Relaxed crystal structures

CuNiMn2O6 (P1), relaxed in r2SCAN+U:
{"group": "P1", "cell": {"a": 5.281, "b": 5.471, "c": 5.365, "alpha": 53.38, "beta": 55.09, "gamma": 54.94}, "sites": [["Ni", "1a", 0.354, 0.354, 0.354], ["Cu", "1a", 0.6566, 0.6342, 0.6314], ["Mn", "1a", 0.1649, 0.1504, 0.1489], ["Mn", "1a", 0.8478, 0.8363, 0.8372], ["O", "1a", 0.5738, 0.9332, 0.2213], ["O", "1a", 0.9627, 0.2068, 0.5514], ["O", "1a", 0.2379, 0.5496, 0.9417], ["O", "1a", 0.4377, 0.058, 0.7735], ["O", "1a", 0.0503, 0.7716, 0.4361], ["O", "1a", 0.7733, 0.44, 0.0391]]}

NiMn2GeO6 (R3), relaxed in r2SCAN+U:
{"group": "R3", "cell": {"a": 4.984, "c": 13.936}, "sites": [["Ni", "3a", 0, 0, 0.352], ["Mn", "3a", 0, 0, 0.6347], ["Mn", "3a", 0, 0, 0.1518], ["Ge", "3a", 0, 0, 0.838], ["O", "9b", 0.32, 0.0357, 0.2383], ["O", "9b", 0.6859, 0.9821, 0.7518]]}

NiMn2GaO6 (P1), relaxed in r2SCANh:
{"group": "P1", "cell": {"a": 5.242, "b": 5.425, "c": 5.369, "alpha": 53.73, "beta": 55.8, "gamma": 56}, "sites": [["Ni", "1a", 0.354, 0.354, 0.354], ["Mn", "1a", 0.6622, 0.646, 0.6406], ["Mn", "1a", 0.1601, 0.1515, 0.1464], ["Ga", "1a", 0.8535, 0.8531, 0.8525], ["O", "1a", 0.5585, 0.9306, 0.2491], ["O", "1a", 0.9565, 0.2353, 0.5352], ["O", "1a", 0.2613, 0.5457, 0.9312], ["O", "1a", 0.4287, 0.0564, 0.7818], ["O", "1a", 0.0434, 0.7742, 0.4271], ["O", "1a", 0.7787, 0.4379, 0.0342]]}

CdNiMn2O6 (R3), relaxed in r2SCANh:
{"group": "R3", "cell": {"a": 5, "c": 14.09}, "sites": [["Ni", "3a", 0, 0, 0.352], ["Cd", "3a", 0, 0, 0.6244], ["Mn", "3a", 0, 0, 0.1518], ["Mn", "3a", 0, 0, 0.8319], ["O", "9b", 0.3189, 0.0615, 0.2366], ["O", "9b", 0.6798, 0.9896, 0.7538]]}

ZnNiMn2O6 (R3), relaxed in r2SCAN+U:
{"group": "R3", "cell": {"a": 4.936, "c": 13.677}, "sites": [["Ni", "3a", 0, 0, 0.354], ["Zn", "3a", 0, 0, 0.6318], ["Mn", "3a", 0, 0, 0.1541], ["Mn", "3a", 0, 0, 0.8381], ["O", "9b", 0.3161, 0.0255, 0.2414], ["O", "9b", 0.6837, 0.9805, 0.753]]}

Tl2NiMnO6 (P21/c), relaxed in r2SCANh:
{"group": "P2_1/n", "cell": {"a": 5.267, "b": 5.382, "c": 7.625, "beta": 89.93}, "sites": [["Tl", "4e", 0.9848, 0.0496, 0.2515], ["Ni", "2b", 0.5, 0, 0], ["Mn", "2c", 0, 0.5, 0], ["O", "4e", 0.1071, 0.4515, 0.2388], ["O", "4e", 0.7087, 0.3074, 0.0541], ["O", "4e", 0.1868, 0.2102, 0.9384]]}

Tl2NiTiO6 (P21/c), relaxed in r2SCANh:
{"group": "P2_1/n", "cell": {"a": 5.31, "b": 5.437, "c": 7.766, "beta": 89.8}, "sites": [["Tl", "4e", 0.9849, 0.0506, 0.2512], ["Ni", "2b", 0.5, 0, 0], ["Ti", "2c", 0, 0.5, 0], ["O", "4e", 0.1117, 0.4449, 0.243], ["O", "4e", 0.7006, 0.3095, 0.0555], ["O", "4e", 0.1855, 0.2024, 0.9349]]}

PbNiMn2O6 (R-3), relaxed in r2SCANh:
{"group": "R-3", "cell": {"a": 4.914, "c": 36.296}, "sites": [["Ni", "6c", 0, 0, 0.1755], ["Pb", "6c", 0, 0, 0.2911], ["Mn", "6c", 0, 0, 0.1025], ["Mn", "6c", 0, 0, 0.4397], ["O", "18f", 0.6797, 0.9794, 0.1334], ["O", "18f", 0.3266, 0.0384, 0.4087]]}

HgNiMn2O6 (R-3), relaxed in r2SCAN+U:
{"group": "R-3", "cell": {"a": 5.025, "c": 29.194}, "sites": [["Ni", "6c", 0, 0, 0.1778], ["Hg", "6c", 0, 0, 0.3142], ["Mn", "6c", 0, 0, 0.0866], ["Mn", "6c", 0, 0, 0.4266], ["O", "18f", 0.6832, 0.9845, 0.1255], ["O", "18f", 0.3219, 0.0575, 0.3861]]}

HgNiMn2O6 (R3), relaxed in r2SCAN+U:
{"group": "R3", "cell": {"a": 5.07, "c": 14.226}, "sites": [["Ni", "3a", 0, 0, 0.352], ["Hg", "3a", 0, 0, 0.6139], ["Mn", "3a", 0, 0, 0.1497], ["Mn", "3a", 0, 0, 0.8282], ["O", "9b", 0.3195, 0.0714, 0.2347], ["O", "9b", 0.6785, 0.9912, 0.7529]]}

HgNiMn2O6 (C2/m), relaxed in r2SCAN+U:
{"group": "C2/m", "cell": {"a": 5.023, "b": 8.746, "c": 5.89, "beta": 91.54}, "sites": [["Ni", "2a", 0, 0, 0], ["Mn", "4g", 0, 0.3239, 0], ["Hg", "2d", 0.5, 0, 0.5], ["O", "4i", 0.364, 0, 0.1757], ["O", "8j", 0.8271, 0.1753, 0.1674]]}

HgNiMn2O6 (Cmcm), relaxed in r2SCAN+U:
{"group": "Cmcm", "cell": {"a": 8.578, "b": 5.063, "c": 11.15}, "sites": [["Ni", "4a", 0, 0, 0], ["Mn", "8e", 0.3314, 0, 0], ["Hg", "4c", 0, 0.6827, 0.25], ["O", "8f", 0, 0.3644, 0.0929], ["O", "16h", 0.1726, 0.8166, 0.0902]]}
